Relaxed structures from a DFT study of these cases, among others:
- the vacancy left by removing a top Ga atom (originally bonded to 3 F and 2 O) and 3 F on fluorinated β-Ga2O3(010), with 11.6 F per nm²
- the reaction Ga(acac)2* + F* + Sn(acac)2(g) → Ga(acac)3* + SnF(acac)(g) at a top Ga atom (originally bonded to 3 F and 2 O) on fluorinated β-Ga2O3(010), with 11.6 F per nm²
- the reaction Ga* + 3 F* + 3 Sn(acac)2(g) → Ga vacancy + Ga(acac)3(g) + 3 SnF(acac)(g) at a top Ga atom (originally bonded to 3 F and 2 O) on fluorinated β-Ga2O3(010), with 11.6 F per nm²
- a top Ga atom (originally bonded to 3 F and 2 O) carrying 2 acac (the surface has 2 F fewer) on fluorinated β-Ga2O3(010), with 11.6 F per nm²
- a top Ga atom (originally bonded to 3 F and 2 O) carrying 3 acac (the surface has 3 F fewer) on fluorinated β-Ga2O3(010), with 11.6 F per nm²
- the reaction Ga* + 3 F* + 3 Hacac(g) → Ga vacancy + Ga(acac)3(g) + 3 HF(g) at a top Ga atom (originally bonded to 3 F and 2 O) on fluorinated β-Ga2O3(010), with 11.6 F per nm²
- the reaction Ga(acac)2* + F* + Hacac(g) → Ga(acac)3* + HF(g) at a top Ga atom (originally bonded to 3 F and 2 O) on fluorinated β-Ga2O3(010), with 11.6 F per nm²
- the reaction Ga(acac)3* → Ga vacancy + Ga(acac)3(g) at a top Ga atom (originally bonded to 3 F and 2 O) on fluorinated β-Ga2O3(010), with 11.6 F per nm²

They can include metastable forms and reference structures, such as a clean host or a free molecule. Learned potentials proposed many of the starting structures, and made any amorphous part.

A slab (C15F29Ga48H21O62), relaxed in r2SCAN+rVV10 with the first 48 atoms held:
175
Lattice="11.595 0 0 -2.9132 11.8541 0 0 0 30" pbc="T T F"
F 0.421 1.846 6.002
F 6.207 1.847 6.006
F 2.45 10.017 6.001
F 8.243 10.016 6
F 1.438 5.93 6.186
F 7.235 5.929 6.186
F 4.337 5.929 6.371
F 10.134 5.93 6.371
Ga 0.072 5.023 7.224
Ga 5.868 5.022 7.224
Ga 2.802 6.839 7.224
Ga 8.6 6.838 7.224
F 1.545 0.019 7.572
F 7.342 0.02 7.572
Ga 1.18 1.976 7.566
Ga 6.975 1.976 7.567
O 1.456 3.825 7.609
F 4.438 3.794 7.647
O 7.253 3.825 7.608
F 10.237 3.793 7.646
O 1.418 8.035 7.608
O 7.216 8.034 7.609
F -1.565 8.067 7.646
F 4.232 8.066 7.645
Ga 1.692 9.885 7.566
Ga 7.489 9.884 7.566
F 1.327 11.842 7.574
F 7.126 11.844 7.573
O 0.003 5.939 8.832
O 2.871 5.923 8.832
O 5.801 5.938 8.832
O 8.669 5.922 8.832
O 2.711 2.022 8.922
O 8.508 2.022 8.923
Ga 2.882 4.02 8.894
Ga 8.68 4.019 8.893
Ga -0.009 7.841 8.893
Ga 5.79 7.84 8.894
O 0.161 9.838 8.921
O 5.959 9.839 8.92
Ga 4.268 1.071 9.055
Ga 10.066 1.071 9.054
O 0.104 1.823 9.086
O 5.9 1.823 9.087
O 2.77 10.037 9.085
O 8.567 10.038 9.085
Ga -1.396 10.79 9.053
Ga 4.402 10.79 9.053
Ga -0.029 4.832 10.302
Ga 5.747 4.841 10.309
Ga 2.916 7.015 10.314
Ga 8.718 7.007 10.328
O 4.154 3.946 10.385
O 9.95 3.967 10.375
O -1.271 7.888 10.392
O 4.519 7.903 10.374
O 7.139 8.003 10.449
O 1.542 3.832 10.47
O 7.32 3.847 10.478
O 1.347 8.02 10.47
Ga 7.325 10.013 10.537
O 4.281 0.083 10.622
O 10.055 0.07 10.584
Ga 1.347 1.845 10.566
Ga 7.117 1.863 10.583
Ga 1.519 10.02 10.565
O -1.381 11.793 10.591
O 4.399 11.81 10.575
O 0.085 5.86 11.828
O 5.839 5.857 11.849
O 2.857 5.979 11.847
Ga 2.985 4.05 11.913
Ga 8.767 4.079 11.886
O 8.619 5.998 11.88
Ga -0.079 7.78 11.909
Ga 5.73 7.781 11.872
O 2.794 2.05 11.999
O 8.567 2.089 11.969
O 0.081 9.784 11.991
O 5.893 9.79 11.955
O 8.506 9.895 12.021
Ga 10.147 1.098 12.126
O 0.189 1.927 12.099
O 2.671 9.946 12.099
Ga 4.307 10.753 12.077
Ga 4.358 1.046 12.233
O 5.963 1.945 12.158
Ga -1.492 10.783 12.151
Ga 0.048 4.831 13.336
Ga 2.874 7.047 13.334
O 4.481 7.84 13.343
O 4.213 4.086 13.447
O 10.011 4.076 13.36
Ga 5.839 4.845 13.367
Ga 8.664 7.052 13.405
O 7.051 7.917 13.441
O 1.614 3.903 13.468
O -1.233 7.631 13.453
O 1.309 7.954 13.478
Ga 7.261 10.007 13.503
O 10.089 0.048 13.619
Ga 1.485 1.795 13.567
Ga 7.264 1.859 13.59
O 7.386 3.89 13.556
Ga 1.382 10.027 13.583
O 4.338 11.804 13.594
O -1.47 11.752 13.708
O 4.334 0.063 13.801
F 8.783 9.426 14.541
O 2.878 2.135 14.818
O 8.709 2.069 14.789
F 2.845 6.006 14.821
F 5.842 5.975 14.825
Ga 5.62 7.919 14.824
F 3.012 9.637 14.795
O 0.028 9.703 14.849
F 0.042 2.138 14.864
Ga 8.926 3.937 14.862
Ga 2.964 4.005 14.868
F 0.103 5.803 14.863
F 8.559 5.94 14.863
Ga -0.038 7.829 14.913
O 5.938 9.771 14.854
Ga 4.432 10.777 15.086
Ga 10.18 1.003 15.28
O 6.03 1.776 15.34
Ga -1.519 10.655 15.342
Ga 4.064 0.938 15.564
F 8.332 11.414 15.84
H 6.792 4.409 15.952
O 1.854 11.251 16.423
O 2.093 0.171 16.503
C 6.493 2.345 16.456
H 5.168 4.02 16.495
F 9.411 4.173 16.523
F 4.98 7.806 16.461
C 6.225 3.795 16.65
F 3.023 4.282 16.602
F 0.185 7.53 16.627
O 4.643 11.284 16.809
O -1.762 9.475 16.871
F 9.934 1.284 17.031
O 4.17 1.879 17.28
C 7.17 1.707 17.472
H 1.94 2.505 17.543
H 3.045 9.204 17.507
C 1.492 0.396 17.646
H 6.507 4.13 17.644
H 1.328 8.898 17.587
C 7.597 0.389 17.655
H 0.24 2.048 17.721
C 1.826 10.947 17.675
C 1.265 1.813 18.037
C 2.124 9.53 17.998
C -2.005 9.882 18.047
H 7.438 2.353 18.296
C 4.27 1.376 18.443
C -1.908 11.226 18.444
C 4.482 0.018 18.687
H 8.154 8.46 18.673
H 6.327 11.626 18.793
H -1.775 7.985 18.948
C 9.129 8.829 19.002
C 5.268 11.835 18.965
H 1.296 1.939 19.119
H 2.2 9.365 19.072
H 3.617 3.215 19.294
H 4.791 10.911 19.295
H -2.302 11.497 19.414
C 4.225 2.356 19.573
H 8.084 0.754 19.723
H 1.588 11.527 19.711
H 5.243 2.715 19.754
H 9.053 9.195 20.024
H 3.863 1.901 20.494

A slab (C15F29Ga48H21O62), relaxed in r2SCAN+rVV10 with the first 48 atoms held:
175
Lattice="11.595 0 0 -2.9132 11.8541 0 0 0 30" pbc="T T F"
F 0.421 1.846 6.002
F 6.207 1.847 6.006
F 2.45 10.017 6.001
F 8.243 10.016 6
F 1.438 5.93 6.186
F 7.235 5.929 6.186
F 4.337 5.929 6.371
F 10.134 5.93 6.371
Ga 0.072 5.023 7.224
Ga 5.868 5.022 7.224
Ga 2.802 6.839 7.224
Ga 8.6 6.838 7.224
F 1.545 0.019 7.572
F 7.342 0.02 7.572
Ga 1.18 1.976 7.566
Ga 6.975 1.976 7.567
O 1.456 3.825 7.609
F 4.438 3.794 7.647
O 7.253 3.825 7.608
F 10.237 3.793 7.646
O 1.418 8.035 7.608
O 7.216 8.034 7.609
F -1.565 8.067 7.646
F 4.232 8.066 7.645
Ga 1.692 9.885 7.566
Ga 7.489 9.884 7.566
F 1.327 11.842 7.574
F 7.126 11.844 7.573
O 0.003 5.939 8.832
O 2.871 5.923 8.832
O 5.801 5.938 8.832
O 8.669 5.922 8.832
O 2.711 2.022 8.922
O 8.508 2.022 8.923
Ga 2.882 4.02 8.894
Ga 8.68 4.019 8.893
Ga -0.009 7.841 8.893
Ga 5.79 7.84 8.894
O 0.161 9.838 8.921
O 5.959 9.839 8.92
Ga 4.268 1.071 9.055
Ga 10.066 1.071 9.054
O 0.104 1.823 9.086
O 5.9 1.823 9.087
O 2.77 10.037 9.085
O 8.567 10.038 9.085
Ga -1.396 10.79 9.053
Ga 4.402 10.79 9.053
Ga -0.043 4.846 10.316
Ga 5.751 4.823 10.296
Ga 2.908 7.02 10.311
Ga 8.719 7.012 10.32
O 4.146 3.948 10.384
O 9.951 3.954 10.374
O -1.274 7.897 10.386
O 4.518 7.892 10.377
O 1.533 3.847 10.474
O 7.325 3.831 10.469
O 1.345 8.032 10.468
O 7.135 7.999 10.451
Ga 7.325 9.999 10.536
O 4.258 0.089 10.612
O 10.059 0.052 10.567
Ga 7.134 1.833 10.571
Ga 1.349 1.853 10.562
Ga 1.527 10.03 10.566
O -1.398 11.801 10.596
O 4.414 11.779 10.611
O 5.85 5.835 11.836
O 0.062 5.885 11.841
Ga 2.962 4.076 11.906
Ga 8.763 4.056 11.886
O 2.835 5.999 11.853
O 8.64 5.98 11.854
Ga -0.088 7.812 11.905
Ga 5.72 7.752 11.871
O 2.774 2.078 12.018
O 8.577 2.063 11.979
O 0.082 9.811 11.99
O 5.884 9.761 11.978
O 8.517 9.879 12.017
Ga 10.158 1.089 12.086
O 5.987 1.9 12.114
O 0.171 1.962 12.084
O 2.685 9.973 12.089
Ga 4.348 1.076 12.197
Ga -1.496 10.801 12.167
Ga 4.322 10.784 12.191
Ga 5.845 4.791 13.335
Ga 2.851 7.072 13.342
O 4.192 4.09 13.404
O 10.01 4.111 13.357
Ga 0.046 4.866 13.358
Ga 8.691 6.989 13.385
O 4.516 7.729 13.385
O 7.091 7.86 13.439
O 1.274 7.961 13.443
O 1.61 3.945 13.522
O 7.414 3.89 13.507
O -1.275 7.734 13.456
Ga 7.244 9.944 13.473
Ga 7.246 1.823 13.598
Ga 1.42 1.868 13.573
Ga 1.43 10.056 13.578
O 7.188 11.85 13.551
O -1.497 11.818 13.711
O 4.265 0.102 13.764
O 4.375 11.758 13.775
F 8.743 9.626 14.608
F 2.944 9.63 14.702
F 5.738 2.063 14.807
O 8.67 2.125 14.826
F -0.117 2.196 14.821
Ga 5.694 7.815 14.829
O 2.729 2.167 14.918
Ga 3.064 4.023 14.909
Ga 8.916 3.964 14.855
F 5.907 5.829 14.856
F -0.012 5.884 14.872
F 8.585 5.94 14.896
F 2.718 6.059 14.854
Ga -0.044 7.912 14.884
O 5.985 9.648 14.859
O 0.05 9.781 14.852
Ga 10.062 0.933 15.145
Ga -1.484 10.776 15.34
Ga 4.105 1.071 15.43
Ga 4.605 10.753 15.377
F 8.498 11.819 16.011
F 8.859 0.075 16.27
O 2.305 11.669 16.346
F 9.503 4.133 16.506
F 5.207 7.558 16.518
O 2.393 0.073 16.6
F 0.363 7.678 16.59
C 3.797 4.418 16.724
H 4.235 5.42 16.656
H 0.942 4.227 16.771
O -1.795 9.501 16.807
O 4.652 2.217 17.034
H 1.349 5.91 17.025
C 4.83 3.444 17.142
H 6.497 4.75 17.195
C 3.897 10.246 17.175
C 2.525 10.753 17.163
H 3.937 9.155 17.254
C 1.365 4.926 17.501
H 0.73 9.727 17.486
H 1.843 2.328 17.658
H 6.475 9.812 17.705
C 1.877 0.246 17.797
C 6.065 3.941 17.791
C 2.761 4.556 17.872
H 6.782 3.142 17.965
C -1.941 9.814 18.022
C 1.51 10.211 18.082
C 4.69 10.853 18.31
C 2.07 1.578 18.414
H 0.731 4.946 18.385
H 8.364 8.201 18.522
C -1.695 11.114 18.504
C 5.99 10.161 18.617
H 1.059 11.025 18.648
H 3.108 1.728 18.716
H 5.759 4.401 18.739
H 1.948 9.484 18.759
C 9.232 8.715 18.938
O 4.29 11.814 18.933
O 3.119 4.411 19.02
H -1.552 7.981 18.971
H 5.776 9.282 19.234
H 6.639 10.839 19.167
H 1.429 1.72 19.28
H -2.004 11.353 19.512
H 9.018 9.066 19.945

A slab (C15F29Ga48H21O62), relaxed in r2SCAN+rVV10 with the first 48 atoms held:
175
Lattice="11.595 0 0 -2.9132 11.8541 0 0 0 30" pbc="T T F"
F 0.421 1.846 6.002
F 6.207 1.847 6.006
F 2.45 10.017 6.001
F 8.243 10.016 6
F 1.438 5.93 6.186
F 7.235 5.929 6.186
F 4.337 5.929 6.371
F 10.134 5.93 6.371
Ga 0.072 5.023 7.224
Ga 5.868 5.022 7.224
Ga 2.802 6.839 7.224
Ga 8.6 6.838 7.224
F 1.545 0.019 7.572
F 7.342 0.02 7.572
Ga 1.18 1.976 7.566
Ga 6.975 1.976 7.567
O 1.456 3.825 7.609
F 4.438 3.794 7.647
O 7.253 3.825 7.608
F 10.237 3.793 7.646
O 1.418 8.035 7.608
O 7.216 8.034 7.609
F -1.565 8.067 7.646
F 4.232 8.066 7.645
Ga 1.692 9.885 7.566
Ga 7.489 9.884 7.566
F 1.327 11.842 7.574
F 7.126 11.844 7.573
O 0.003 5.939 8.832
O 2.871 5.923 8.832
O 5.801 5.938 8.832
O 8.669 5.922 8.832
O 2.711 2.022 8.922
O 8.508 2.022 8.923
Ga 2.882 4.02 8.894
Ga 8.68 4.019 8.893
Ga -0.009 7.841 8.893
Ga 5.79 7.84 8.894
O 0.161 9.838 8.921
O 5.959 9.839 8.92
Ga 4.268 1.071 9.055
Ga 10.066 1.071 9.054
O 0.104 1.823 9.086
O 5.9 1.823 9.087
O 2.77 10.037 9.085
O 8.567 10.038 9.085
Ga -1.396 10.79 9.053
Ga 4.402 10.79 9.053
Ga -0.037 4.852 10.326
Ga 5.764 4.856 10.332
Ga 2.911 7.014 10.325
Ga 8.722 7.023 10.317
O 4.16 3.957 10.357
O 9.952 3.979 10.389
O -1.265 7.901 10.369
O 4.524 7.874 10.396
O 1.533 3.843 10.468
O 7.34 3.861 10.46
O 1.351 8.021 10.465
O 7.127 7.994 10.467
O 10.055 0.039 10.568
O 4.261 0.088 10.618
Ga 1.339 1.841 10.558
Ga 7.124 1.874 10.565
Ga 1.525 10.032 10.555
Ga 7.332 9.979 10.563
O -1.395 11.794 10.592
O 4.418 11.814 10.573
Ga 2.979 4.073 11.84
Ga 8.786 4.132 11.899
O 5.79 5.79 11.92
O 0.073 5.873 11.865
O 2.8 5.98 11.865
O 8.669 6.059 11.884
Ga 5.686 7.72 11.918
Ga -0.072 7.794 11.881
O 0.114 1.981 12.046
O 2.76 2.107 12.03
O 8.562 2.082 11.986
O 0.108 9.776 11.973
O 5.903 9.771 12.007
Ga 10.119 1.075 12.081
O 5.936 1.953 12.073
O 2.75 9.913 12.054
O 8.523 9.885 12.06
Ga 4.355 10.793 12.1
Ga 4.326 1.061 12.235
Ga -1.468 10.77 12.153
O 7.52 4.04 13.395
O 4.101 4.106 13.382
O 10.039 4.082 13.435
Ga 5.817 4.678 13.445
Ga 0.014 4.94 13.434
Ga 2.828 6.956 13.42
Ga 8.642 7.132 13.405
O -1.271 7.772 13.373
O 4.426 7.774 13.431
Ga 1.344 1.926 13.519
O 1.301 7.944 13.516
O 6.966 7.859 13.45
Ga 1.532 9.958 13.515
O 10.138 0.014 13.603
O 1.497 0.066 13.577
Ga 7.189 1.918 13.553
O 1.518 3.882 13.571
Ga 7.29 9.94 13.571
O 4.33 11.842 13.633
O 1.32 11.845 13.712
F 5.872 2.725 14.603
F 8.621 9.305 14.678
Ga 2.984 3.877 14.813
Ga 8.809 4.03 14.841
F -0.08 2.111 14.906
O 8.566 2.137 14.858
F 5.828 5.825 14.897
F 2.803 5.862 14.914
F 0.103 5.991 14.913
F 8.622 6.033 14.876
Ga 5.618 7.844 14.865
Ga -0.236 8.063 14.881
F 2.983 9.708 14.898
O 5.903 9.749 14.924
O 0.237 9.846 14.88
Ga -0.203 11.678 15.004
Ga 10.011 1.066 15.094
O 2.707 2.003 15.091
Ga 4.45 10.803 15.15
O -1.91 11.35 16.105
F 5.114 7.719 16.544
F -0.787 7.791 16.523
F 3.269 4.003 16.628
F 9.091 4.186 16.571
O 3.902 11.764 16.578
F 9.899 0.309 16.663
O 3.49 0.114 16.775
H 7.654 9.993 16.813
O 5.209 2.074 16.91
Ga 3.278 2.046 17.05
C -1.905 10.592 17.105
H 8.764 8.751 17.446
O 1.398 2.153 17.484
H 6.767 4.448 17.491
C 8.481 9.808 17.483
C 7.361 0.316 17.691
C 6.104 2.469 17.707
H -0.846 3.532 17.835
H 5.69 10.428 17.847
C 0.416 11.065 17.758
C -0.751 10.406 17.932
H 2.347 10.276 17.976
H 10.491 1.833 18.136
H 5.131 4.333 18.147
C 7.115 1.585 18.17
C 6.122 3.887 18.178
C -0.616 2.725 18.536
H 8.204 10.035 18.516
C 5.233 11.181 18.486
C 0.853 2.502 18.587
C 1.618 10.814 18.589
H -0.809 9.657 18.71
H 2.076 11.758 18.891
H 7.71 1.915 19.011
O 3.681 2.096 18.958
H 5.999 11.666 19.087
H 6.565 3.98 19.169
H 4.539 10.669 19.161
H 10.567 2.974 19.512
H 1.373 10.212 19.461
C 1.548 2.668 19.793
C 2.909 2.443 19.922
H 0.988 2.967 20.667
C 3.595 2.595 21.244
H 4.335 3.395 21.167
H 4.141 1.678 21.473
H 2.899 2.821 22.048

A slab (C15F29Ga48H21O62), relaxed in r2SCAN+rVV10 with the first 48 atoms held:
175
Lattice="11.595 0 0 -2.9132 11.8541 0 0 0 30" pbc="T T F"
F 0.421 1.846 6.002
F 6.207 1.847 6.006
F 2.45 10.017 6.001
F 8.243 10.016 6
F 1.438 5.93 6.186
F 7.235 5.929 6.186
F 4.337 5.929 6.371
F 10.134 5.93 6.371
Ga 0.072 5.023 7.224
Ga 5.868 5.022 7.224
Ga 2.802 6.839 7.224
Ga 8.6 6.838 7.224
F 1.545 0.019 7.572
F 7.342 0.02 7.572
Ga 1.18 1.976 7.566
Ga 6.975 1.976 7.567
O 1.456 3.825 7.609
F 4.438 3.794 7.647
O 7.253 3.825 7.608
F 10.237 3.793 7.646
O 1.418 8.035 7.608
O 7.216 8.034 7.609
F -1.565 8.067 7.646
F 4.232 8.066 7.645
Ga 1.692 9.885 7.566
Ga 7.489 9.884 7.566
F 1.327 11.842 7.574
F 7.126 11.844 7.573
O 0.003 5.939 8.832
O 2.871 5.923 8.832
O 5.801 5.938 8.832
O 8.669 5.922 8.832
O 2.711 2.022 8.922
O 8.508 2.022 8.923
Ga 2.882 4.02 8.894
Ga 8.68 4.019 8.893
Ga -0.009 7.841 8.893
Ga 5.79 7.84 8.894
O 0.161 9.838 8.921
O 5.959 9.839 8.92
Ga 4.268 1.071 9.055
Ga 10.066 1.071 9.054
O 0.104 1.823 9.086
O 5.9 1.823 9.087
O 2.77 10.037 9.085
O 8.567 10.038 9.085
Ga -1.396 10.79 9.053
Ga 4.402 10.79 9.053
Ga -0.027 4.838 10.304
Ga 5.751 4.836 10.301
Ga 2.907 7.013 10.316
Ga 8.715 7.015 10.318
O 4.156 3.945 10.381
O 9.956 3.963 10.37
O -1.275 7.894 10.382
O 4.51 7.897 10.368
O 7.132 7.999 10.447
O 1.546 3.837 10.47
O 7.319 3.834 10.475
O 1.35 8.033 10.481
Ga 7.33 9.993 10.54
O 10.053 0.046 10.553
O 4.278 0.091 10.627
Ga 1.36 1.843 10.562
Ga 7.114 1.846 10.585
Ga 1.533 10.03 10.587
O -1.395 11.788 10.603
O 4.399 11.795 10.599
O 0.091 5.888 11.818
O 5.84 5.861 11.833
Ga 2.992 4.053 11.908
Ga 8.768 4.073 11.874
O 2.839 5.98 11.853
O 8.607 5.986 11.856
Ga -0.093 7.813 11.902
Ga 5.701 7.777 11.871
Ga 10.17 1.104 12.047
O 2.798 2.054 12.002
O 8.581 2.086 11.969
O 0.083 9.798 12.005
O 5.88 9.768 11.956
O 8.515 9.856 12.027
O 0.192 1.955 12.084
O 2.672 9.972 12.129
Ga 4.357 1.041 12.245
O 5.975 1.926 12.177
Ga -1.499 10.782 12.176
Ga 4.314 10.774 12.151
O 10.028 4.127 13.329
Ga 0.078 4.85 13.318
Ga 2.829 7.054 13.34
O 4.235 4.082 13.423
Ga 5.852 4.859 13.351
Ga 8.64 7.018 13.38
O -1.286 7.663 13.416
O 4.463 7.786 13.35
O 1.628 3.903 13.481
O 7.397 3.902 13.536
O 7.042 7.885 13.453
O 1.283 7.986 13.523
Ga 7.234 9.941 13.49
O 7.184 11.846 13.482
Ga 1.483 1.828 13.574
Ga 7.29 1.861 13.592
Ga 1.409 10.041 13.653
O -1.49 11.789 13.719
O 4.398 11.819 13.673
O 4.321 0.084 13.826
F 8.736 9.53 14.623
F -0.044 2.154 14.828
O 2.885 2.16 14.83
O 8.731 2.173 14.79
F 0.138 5.844 14.828
F 2.813 5.997 14.821
Ga 5.573 7.88 14.847
O 5.905 9.702 14.835
F 3.019 9.762 14.807
Ga 3.029 4.021 14.869
Ga 8.984 4.009 14.851
F 5.861 5.925 14.856
F 8.582 5.939 14.89
Ga -0.145 7.86 14.896
O -0.046 9.725 14.851
Ga 10.085 0.949 15.054
Ga 4.55 10.865 15.268
Ga -1.54 10.747 15.388
O 6.068 1.607 15.463
Ga 4.07 0.958 15.585
H 6.753 4.097 15.792
F 8.332 11.659 15.884
F 8.87 0.071 16.136
O 1.963 0.351 16.522
F 9.662 4.104 16.473
F 4.959 7.736 16.487
O 1.465 11.177 16.487
C 6.571 2.118 16.588
F 3.327 4.322 16.575
F -0.33 7.487 16.598
C 6.538 3.598 16.734
H 5.513 3.902 16.977
O -1.861 9.699 16.992
O 3.984 10.918 17.051
O 4.149 1.891 17.304
H 0.225 2.416 17.414
H 1.949 2.704 17.529
H 7.224 3.961 17.496
C 1.332 0.642 17.618
H 2.321 9.024 17.572
C 7.026 1.384 17.666
H 0.58 8.944 17.715
C 1.371 10.908 17.734
C 1.142 2.091 17.922
C 4.173 11.85 17.899
C 1.466 9.468 18.087
C -2.214 10.173 18.115
C 4.127 1.391 18.473
H 7.341 1.986 18.508
C -2.127 11.53 18.455
C 4.149 0.023 18.735
H 7.83 8.859 18.697
H 1.002 2.266 18.988
H 9.443 8.289 19.078
C 8.808 9.176 19.071
H 1.553 9.315 19.162
H 5.632 11.164 19.24
H 3.531 3.246 19.333
C 4.557 11.373 19.264
H 0.354 0.001 19.392
H 4.051 10.434 19.48
C 4.15 2.387 19.589
H 5.176 2.754 19.694
H 1.17 11.544 19.761
H 7.27 0.255 20.039
H 8.698 9.576 20.078
H 3.841 1.953 20.539

A slab (C15F29Ga48H21O62), relaxed in r2SCAN+rVV10 with the first 48 atoms held:
175
Lattice="11.595 0 0 -2.9132 11.8541 0 0 0 30" pbc="T T F"
F 0.421 1.846 6.002
F 6.207 1.847 6.006
F 2.45 10.017 6.001
F 8.243 10.016 6
F 1.438 5.93 6.186
F 7.235 5.929 6.186
F 4.337 5.929 6.371
F 10.134 5.93 6.371
Ga 0.072 5.023 7.224
Ga 5.868 5.022 7.224
Ga 2.802 6.839 7.224
Ga 8.6 6.838 7.224
F 1.545 0.019 7.572
F 7.342 0.02 7.572
Ga 1.18 1.976 7.566
Ga 6.975 1.976 7.567
O 1.456 3.825 7.609
F 4.438 3.794 7.647
O 7.253 3.825 7.608
F 10.237 3.793 7.646
O 1.418 8.035 7.608
O 7.216 8.034 7.609
F -1.565 8.067 7.646
F 4.232 8.066 7.645
Ga 1.692 9.885 7.566
Ga 7.489 9.884 7.566
F 1.327 11.842 7.574
F 7.126 11.844 7.573
O 0.003 5.939 8.832
O 2.871 5.923 8.832
O 5.801 5.938 8.832
O 8.669 5.922 8.832
O 2.711 2.022 8.922
O 8.508 2.022 8.923
Ga 2.882 4.02 8.894
Ga 8.68 4.019 8.893
Ga -0.009 7.841 8.893
Ga 5.79 7.84 8.894
O 0.161 9.838 8.921
O 5.959 9.839 8.92
Ga 4.268 1.071 9.055
Ga 10.066 1.071 9.054
O 0.104 1.823 9.086
O 5.9 1.823 9.087
O 2.77 10.037 9.085
O 8.567 10.038 9.085
Ga -1.396 10.79 9.053
Ga 4.402 10.79 9.053
Ga -0.044 4.843 10.314
Ga 5.749 4.833 10.309
Ga 2.912 7.02 10.31
Ga 8.725 7.017 10.317
O 4.145 3.952 10.393
O 9.947 3.959 10.38
O -1.27 7.906 10.388
O 4.522 7.89 10.379
O 7.135 7.994 10.449
O 1.533 3.85 10.467
O 7.324 3.838 10.468
O 1.35 8.033 10.47
Ga 7.325 9.995 10.538
O 10.057 0.049 10.563
O 4.256 0.086 10.611
Ga 7.131 1.836 10.565
Ga 1.353 1.853 10.555
Ga 1.532 10.029 10.568
O -1.397 11.797 10.597
O 4.413 11.779 10.611
O 0.057 5.895 11.831
Ga 2.956 4.077 11.913
Ga 8.748 4.073 11.889
O 5.83 5.827 11.863
O 2.844 5.999 11.853
O 8.635 5.996 11.855
Ga -0.08 7.815 11.91
Ga 5.729 7.753 11.875
O 2.77 2.082 12
O 8.574 2.07 11.972
O 0.088 9.806 11.998
O 5.894 9.764 11.973
O 8.521 9.865 12.018
Ga 10.148 1.084 12.08
O 5.982 1.907 12.101
O 0.161 1.956 12.066
O 2.685 9.975 12.094
Ga 4.345 1.08 12.192
Ga -1.494 10.789 12.162
Ga 4.328 10.776 12.188
Ga 2.874 7.083 13.331
O 9.981 4.136 13.373
Ga 5.81 4.792 13.376
Ga 0.007 4.902 13.36
Ga 8.697 7.004 13.388
O 4.523 7.776 13.38
O 7.095 7.87 13.443
Ga 1.391 1.846 13.545
O 7.396 3.904 13.504
O 1.56 3.96 13.474
O 4.156 4.085 13.476
O -1.252 7.712 13.473
O 1.292 7.956 13.458
Ga 7.257 9.942 13.482
O 7.192 11.849 13.545
Ga 7.261 1.819 13.568
Ga 1.433 10.066 13.587
O -1.5 11.804 13.702
O 4.273 0.115 13.766
O 4.384 11.756 13.765
F 8.763 9.622 14.622
F 2.936 9.658 14.721
F 5.788 2.058 14.78
O 8.675 2.131 14.803
F -0.125 2.191 14.802
O 2.704 2.166 14.844
F 2.872 6.039 14.827
Ga 5.693 7.825 14.838
Ga 2.894 4.014 14.888
Ga 8.868 3.98 14.861
F 0.053 5.88 14.897
F 5.894 5.852 14.876
F 8.584 5.963 14.899
Ga -0.019 7.908 14.905
O 5.998 9.662 14.868
O 0.06 9.783 14.862
Ga 10.056 0.937 15.138
Ga -1.464 10.794 15.349
Ga 4.134 1.138 15.403
Ga 4.61 10.762 15.376
F 8.477 11.811 16.003
F 8.835 0.108 16.278
O 2.31 11.745 16.402
F 9.334 4.136 16.548
F 5.184 7.613 16.525
O 2.375 0.16 16.58
F 0.407 7.676 16.608
O 2.594 4.443 16.667
O 4.349 2.467 16.785
O -1.749 9.564 16.846
H 7.008 2.346 16.853
H 3.864 9.149 17.164
C 3.885 10.244 17.165
C 2.527 10.805 17.192
C 5.16 3.258 17.373
H 2.508 6.918 17.397
C 3.432 5.017 17.477
H 0.936 9.514 17.511
H 1.744 2.481 17.623
C 6.526 2.787 17.728
H 6.628 10.082 17.689
C 1.843 0.369 17.763
C 4.706 4.532 17.756
C -1.906 9.914 18.05
H 7.154 3.583 18.121
C 1.521 10.239 18.1
C 2.901 6.233 18.151
H 5.362 5.153 18.349
C 4.694 10.714 18.34
C 1.997 1.72 18.362
H 6.455 1.977 18.462
H 0.841 10.991 18.486
C -1.709 11.235 18.494
H 3.038 1.901 18.638
H 8.427 8.303 18.617
C 5.992 9.993 18.573
H 5.803 8.926 18.714
H 2.043 5.94 18.764
H 3.651 6.719 18.77
H 2.005 9.699 18.911
H -1.476 8.094 19.009
C 9.307 8.825 18.997
O 4.306 11.617 19.06
H 1.37 1.821 19.245
H 6.492 10.416 19.442
H -2.035 11.49 19.492
H 9.123 9.189 20.006
